Relaxed structures from a DFT study of these cases:
- an O vacancy with added NH near the interface of amorphous HfO2 on amorphous In2O3
- an O vacancy near the interface of amorphous HfO2 on amorphous In2O3

They can include metastable forms and reference structures, such as a clean host or a free molecule. Learned potentials proposed many of the starting structures, and made any amorphous part.

A periodic cell (Hf40In52O158), relaxed in r2SCAN:
250
Lattice="11 0 0 0 11 0 0 0 26.2338" pbc="T T T"
O 9.56 7.116 0.213
Hf 7.745 8.132 0.182
O 5.877 9.447 0.242
Hf 5.683 5.438 0.324
O 0.05 4.584 0.42
In 1.884 5.688 0.507
O 3.985 6.414 0.477
In 9.882 0.246 0.618
O 1.111 0.825 0.574
O 7.771 0.885 0.731
O 2.767 3.679 0.994
O 2.818 9.661 1.111
In 5.773 0.337 1.385
In 4.337 8.264 1.358
In 0.813 2.931 1.46
O 3.822 1.262 1.591
O 6.604 7.119 1.596
O 8.727 9.336 1.6
In 10.786 8.293 1.841
O 9.96 1.991 1.887
O 1.568 7.192 2.046
In 7.981 2.868 2.05
O 5.628 4.588 2.113
In 2.177 0.146 2.459
O 6.154 2.012 2.623
In 4.234 3.054 2.701
O 1.054 4.706 2.951
O 0.258 10.163 3.032
O 8.288 4.689 3.147
O 5.692 10.154 3.198
O 1.427 1.938 3.322
O 4.336 7.441 3.331
In 7.575 9.204 3.281
In 6.487 5.967 3.446
In 10.219 5.344 3.648
O 10.058 7.468 3.691
In 2.424 6.378 3.759
In 10.346 1.387 3.92
O 8.319 1.958 4.063
O 3.528 4.48 4.194
In 6.441 0.929 4.547
O 7.136 7.631 4.465
O 2.746 10.529 4.548
O 4.435 1.996 4.628
In 1.609 3.565 4.747
O 10.472 3.377 4.823
In 4.328 9.007 4.784
O 8.05 10.4 4.902
In 0.837 9.496 4.962
O 2.306 7.988 5.22
In 8.337 3.63 5.421
O 6.454 5.05 5.408
O 1.299 5.559 5.602
In 8.925 7.569 5.577
O 10.854 0.443 5.717
O 9.275 5.548 5.689
In 4.875 3.723 5.794
In 3.389 0.861 6.11
O 5.272 10.672 6.086
O 6.778 2.418 6.171
O 10.419 8.83 6.44
O 1.908 2.397 6.516
O 4.668 7.896 6.583
In 9.117 10.545 6.653
In 2.678 6.716 6.974
In 10.749 5.085 7.085
In 6.026 6.311 7.143
O 4.19 5.175 7.243
O 7.609 7.875 7.186
O 4.355 2.375 7.435
In 0.171 1.752 7.51
O 9.603 3.214 7.458
In 6.135 1.397 7.837
In 5.878 9.275 7.755
O 7.505 10.8 8.047
O 1.566 4.947 8.162
O 3.27 10.888 8.2
O 10.336 0.012 8.396
O 10.18 6.657 8.416
In 2.99 3.525 8.491
O 7.287 5.143 8.618
O 1.791 7.659 8.601
In 0.143 8.89 8.604
O 4.645 10.828 8.822
In 8.215 7.138 9.13
O 5.938 7.618 9.085
O 1.38 2.173 9.359
In 8.66 3.535 9.371
O 6.557 2.365 9.644
O 9.381 8.882 9.734
In 0.85 6 9.798
In 2.233 0.385 10.01
O 10.392 4.446 10.022
In 8.591 10.845 9.99
O 3.979 4.134 10.196
In 5.969 4.485 10.163
O 1.079 9.825 10.54
O 9.289 1.825 10.626
O 6.522 10.079 10.661
In 5.507 0.887 10.894
In 0.269 2.934 11.115
In 5.602 8.038 11.12
O 7.832 7.333 11.224
O 7.764 4.262 11.323
O 3.496 7.413 11.257
O 3.538 1.114 11.425
O 0.371 7.136 11.463
O 1.629 4.748 11.568
O 5.674 5.915 11.697
In 9.611 8.275 11.839
In 3.632 5.403 11.976
In 1.92 8.529 11.951
O 8.933 10.294 12.076
O 6.679 1.179 12.536
In 8.216 2.59 12.45
O 0.921 1.565 12.688
In 7.589 5.878 12.747
O 10.185 3.678 12.897
In 0.129 5.525 12.958
In 2.973 2.3 13.13
O 4.459 3.696 13.122
O 5.786 8.703 13.156
O 0.131 9.033 13.322
In 7.146 10.268 13.285
In 10.449 10.996 13.301
O 9.427 6.795 13.432
O 3.09 9.073 13.578
O 9.232 1.571 14.021
O 3.93 6.087 14.147
O 7.194 3.532 14.195
O 1.595 3.881 14.214
O 3.626 1.028 14.631
Hf 0.081 2.646 14.62
O 6.627 6.075 14.576
O 0.74 6.422 14.746
Hf 4.514 8.087 14.711
O 8.704 9.299 14.704
Hf 5.374 4.338 14.822
In 2.224 10.446 14.848
O 0.471 0.553 15.116
Hf 10.41 8.046 15.146
O 6.876 0.378 15.173
Hf 2.401 5.516 15.518
Hf 7.916 2.232 15.63
O 9.675 3.657 15.662
O 1.187 8.828 15.716
O 6.149 8.457 15.841
O 3.575 3.873 15.926
O 3.847 9.761 16.092
Hf 4.912 0.629 16.21
O 5.884 2.624 16.267
O 9.203 6.551 16.266
O 3.329 7.183 16.322
Hf 7.128 6.868 16.451
Hf 8.076 10.102 16.503
O 9.129 0.863 16.595
O 0.883 2.446 16.602
O 5.688 5.38 16.719
O 10.051 9.41 16.902
Hf 9.383 4.765 17.298
Hf 0.076 0.771 17.41
O 1.717 5.064 17.363
Hf 2.272 8.536 17.377
O 8.031 3.253 17.482
O 6.242 10.74 17.497
O 3.662 1.191 17.641
Hf 2.558 3.136 17.653
O 7.836 8.392 17.751
O 1.529 10.435 17.854
Hf 6.232 4.006 18.009
O 0.654 7.498 18.113
O 7.643 5.637 18.243
O 4.388 3.469 18.55
O 10.6 4.47 18.793
Hf 9.93 8.634 18.809
O 8.487 10.394 18.818
O 10.078 1.577 19.039
O 1.493 1.684 18.956
Hf 6.577 9.683 19.129
O 3.161 9.06 19.191
O 5.84 7.843 19.336
Hf 2.926 0.165 19.373
Hf 1.206 5.841 19.361
O 3.145 6.289 19.542
O 2.127 3.908 19.633
O 9.067 7.202 19.886
O 4.964 10.71 19.923
Hf 0.24 2.943 20.135
O 6.137 4.469 20.082
Hf 7.155 6.408 20.203
O 10.524 9.914 20.228
Hf 8.946 0.61 20.429
Hf 4.098 3.671 20.524
Hf 4.036 7.683 20.48
O 7.212 1.803 20.585
O 0.519 7.425 20.63
O 3.681 1.708 20.773
O 7.201 10.247 21.055
O 0.294 4.918 21.184
O 1.939 10.767 21.207
O 9.587 2.499 21.342
O 8.441 5.137 21.269
Hf 5.636 0.778 21.537
O 5.494 6.669 21.476
Hf 0.872 9.103 21.711
Hf 7.463 3.493 21.826
Hf 9.916 6.532 21.825
O 1.102 2.479 21.99
O 3.207 4.726 21.974
O 7.819 7.598 21.977
O 2.807 8.079 22.017
O 5.382 2.852 22.148
O 9.35 0.128 22.368
O 10.04 8.53 22.613
O 4.272 10.928 22.728
Hf 2.483 1.067 22.825
Hf 8.073 9.562 22.875
Hf 1.334 4.45 23.018
O 6.472 4.793 23.171
O 0.693 6.475 23.191
Hf 10.246 1.802 23.288
Hf 6.49 6.814 23.35
O 6.807 0.328 23.511
O 8.219 2.779 23.509
Hf 4.459 4.399 23.61
O 6.187 8.842 23.622
O 0.829 0.616 23.828
O 3.009 2.825 23.812
O 1.194 9.057 23.794
O 9.263 6.279 23.864
O 4.569 6.445 23.91
O 10.769 3.673 24.007
Hf 2.655 7.323 23.977
O 2.523 5.232 24.507
Hf 5.061 10.31 24.528
Hf 10.514 7.879 24.651
O 8.624 9.01 24.773
O 3.168 0.429 24.86
O 3.563 8.91 24.905
O 9.383 1.138 25.018
Hf 7.457 1.79 25.109
In 9.451 4.802 25.363
O 6.929 6.552 25.367
O 5.029 3.863 25.486
O 5.518 1.119 25.583
O 1.326 7.393 25.588
Hf 1.819 10.084 25.56
In 3.571 2.235 25.878
O 7.856 3.648 26.201
O 10.908 9.49 26.212
